LiAlS2O8 (C2/m)

LiAlS2O8 was built from AgAlSe2O8 (C2/m; itself a constructed crystal) by replacing Ag by Li, then replacing Se by S.

Structure relaxed by r2SCAN in our DFT code. Also run on that structure: the hybrid HSE06 (VASP). Relaxed separately: PBEsol (our DFT code).

Computing times, on virtual CPUs of a shared AMD EPYC server
Method | k-points | One run
r2SCAN (our DFT code) | 6×6×4 | 29 s on 1 CPU
PBEsol (our DFT code) | 6×6×4 | 30 s on 1 CPU
r2SCAN+D3(BJ) (our DFT code) | 6×6×4 | 13 s on 1 CPU
MS-PBEl (VASP) | 6×6×4 | not given
r2SCANh (VASP) | 3×3×2 | not given
HSE06 (VASP) | 3×3×2 | not given
HSE06+BSE (VASP) | 8×8×5 | not given
One run is the wall time to compute the 12-atom cell from scratch, at fixed geometry with those k-points, plus any analysis of its bands, orbitals and charges, which differs between methods. The time of a method with +BSE in its name includes its semilocal bands and screening, but not the run whose gap it borrows.

A machine-learned potential finds that this structure, once disturbed, distorts and gains at least 11 meV per atom. The formation energy's elemental references include the S8 molecule.

Property | Method and value
Band gap (eV) | r2SCAN gives 6.70, HSE06 gives 7.90, PBEsol gives 5.76
Formation energy (eV/atom) | r2SCAN gives −2.013, PBEsol gives −1.945
Volume per atom (Å³) | r2SCAN gives 10.77, PBEsol gives 11.08
Mean static permittivity | r2SCAN gives 15.6

In r2SCAN the gap is indirect; the valence edge is mainly O p. r2SCAN+D3(BJ) in our DFT code disagrees on the mean static permittivity, giving 8.5. MS-PBEl in the program VASP disagrees on the volume per atom, giving 11.99 Å³. Excitons were added by the Bethe-Salpeter equation (HSE06+BSE, in VASP), on r2SCAN bands moved rigidly to the gap of HSE06. In tests, such excitons' binding energies lay 10 to 90% above those of published calculations. The ions are held still. In a polar crystal their screening weakens the real binding, at times severalfold if it is well under 1 eV. The equation's k-mesh and limited bands can put its refractive index 5% off, or 10% near the absorption edge. HSE06's gap is often 1 to 3 eV too narrow in a wide-gap crystal, and about 1 eV in a thin film, which puts the excitons too low by as much, and an index up to 15% too high. In HSE06+BSE, the lowest direct exciton's binding energy is 1.58 eV and the mean refractive index at 589 nm is 1.63. The binding energy counts from the smallest direct gap, and that exciton is dark or weak.

At 0 K, r2SCAN finds no imaginary vibration at the zone centre, though PBEsol finds it unstable, with imaginary vibration at the zone centre (down to 46i cm⁻¹).

The crystal is monoclinic (C2/m). Its primitive cell in POSCAR format:
LiAlS2O8
1.0
3.8752 -2.5318 -0.1095
3.8752 2.5318 -0.1095
-0.223 0 6.5956
O Al S Li
8 1 2 1
Direct
0.2306 0.2306 0.447
0.7694 0.7694 0.553
0.2458 0.2458 0.0801
0.7542 0.7542 0.9199
0.7828 0.3058 0.7078
0.2172 0.6942 0.2922
0.6942 0.2172 0.2922
0.3058 0.7828 0.7078
0 0 0.5
0.3417 0.3417 0.2731
0.6583 0.6583 0.7269
0 0 0